Relaxed structures from a DFT study of the aqueous equilibrium [WF6(OH)]⁻ + HF ⇌ [WF7]⁻ + H2O

They can include metastable forms and fragments. Learned potentials proposed many of the starting structures.

A dissolved species (7 F and 1 W atoms, charge -1, singlet), relaxed in B3LYP-D4 in a continuum of water:
8
pbc="F F F"
W 0.008 -0.024 0.052
F -0.705 -1.76 -0.229
F 0.473 1.757 -0.467
F -1.662 0.41 -0.775
F 1.903 -0.112 0.124
F -0.848 1.012 1.397
F 0.458 -0.338 -1.789
F 0.373 -0.945 1.688

A dissolved species (7 F and 1 W atoms, charge -1, singlet), relaxed in B3LYP-D4 in a continuum of water:
8
pbc="F F F"
W -0.017 0.042 0.037
F -0.611 1.466 -1.071
F 1.358 0.085 -1.294
F -1.411 -0.811 1.004
F 0.728 -1.7 0.326
F 1.51 0.45 1.09
F -0.926 -0.908 -1.356
F -0.63 1.377 1.264

A dissolved species with 12 outer waters (7 F, 24 H, 12 O and 1 W atoms, charge -1, singlet), relaxed in B3LYP-D4 in a continuum of water:
44
pbc="F F F"
W -1.961 0.828 -2.7
F -3.024 0.227 -4.155
F -1.373 1.909 -4.141
F -0.116 0.428 -2.618
F -1.952 -1.089 -2.594
F -2.275 0.458 -0.853
F -1.277 2.418 -1.802
F -3.548 1.83 -2.462
O 1.521 -3.798 -1.291
H 1.608 -4.617 -0.779
H 0.692 -3.372 -0.959
O -0.103 2.566 2.574
H 0.148 1.689 2.974
H 0.138 3.248 3.218
O 0.401 0.016 3.334
H 0.715 -0.264 2.443
H -0.546 -0.269 3.358
O -2.537 -2.771 1.582
H -1.873 -2.642 0.859
H -3.395 -2.79 1.132
O 3.177 -1.756 -0.564
H 3.963 -2.066 -0.09
H 2.673 -2.571 -0.824
O 1.053 -0.511 0.684
H 0.981 0.42 0.361
H 1.892 -0.871 0.316
O 3.435 0.194 -2.58
H 3.369 -0.498 -1.888
H 3.364 1.044 -2.09
O -0.629 -2.354 -0.353
H -1.081 -1.978 -1.127
H -0.075 -1.611 0.01
O 3.179 2.636 -1.22
H 2.345 2.522 -0.702
H 3.873 2.761 -0.555
O 0.807 2.148 0.04
H 0.056 2.311 -0.56
H 0.512 2.444 0.935
O -2.3 -0.564 3.243
H -2.416 -1.337 2.641
H -2.513 0.225 2.694
O -2.638 1.772 1.714
H -2.489 1.473 0.801
H -1.78 2.162 1.994

A dissolved species with 12 outer waters (7 F, 24 H, 12 O and 1 W atoms, charge -1, singlet), relaxed in B3LYP-D4 in a continuum of water:
44
pbc="F F F"
W 1.097 1.808 -2.514
F 1.842 3.339 -3.365
F 2.955 1.492 -2.453
F 1.191 -0.097 -2.815
F 0.444 1.679 -4.277
F -0.741 1.272 -2.2
F 1.303 1.202 -0.703
F 0.402 3.264 -1.53
O -2.114 1.135 0.278
H -1.961 1.93 0.848
H -1.665 1.326 -0.564
O -3.916 -0.864 -0.462
H -3.508 -1.642 -0.014
H -3.412 -0.099 -0.109
O -2.401 -1.112 -2.775
H -2.997 -0.992 -1.995
H -1.766 -0.38 -2.704
O 0.855 0.111 3.319
H 1.722 -0.359 3.292
H 1.024 0.975 2.882
O 3.504 -1.331 0.394
H 3.679 -0.438 0.058
H 2.617 -1.569 0.024
O 1.154 2.473 1.831
H 1.306 2.136 0.929
H 1.879 3.094 2.002
O -0.64 -0.973 1.296
H -0.117 -0.624 2.062
H -1.152 -0.201 0.954
O -1.139 -3.396 -1.765
H -1.569 -2.623 -2.202
H -0.307 -3.018 -1.403
O 1.015 -1.945 -0.628
H 1.028 -1.297 -1.354
H 0.419 -1.547 0.062
O -2.47 -2.978 0.682
H -2.049 -3.252 -0.166
H -1.816 -2.349 1.062
O -1.493 3.232 1.91
H -1.615 4.101 1.497
H -0.518 3.081 1.911
O 3.288 -1.191 3.12
H 3.258 -2.103 3.447
H 3.385 -1.273 2.137
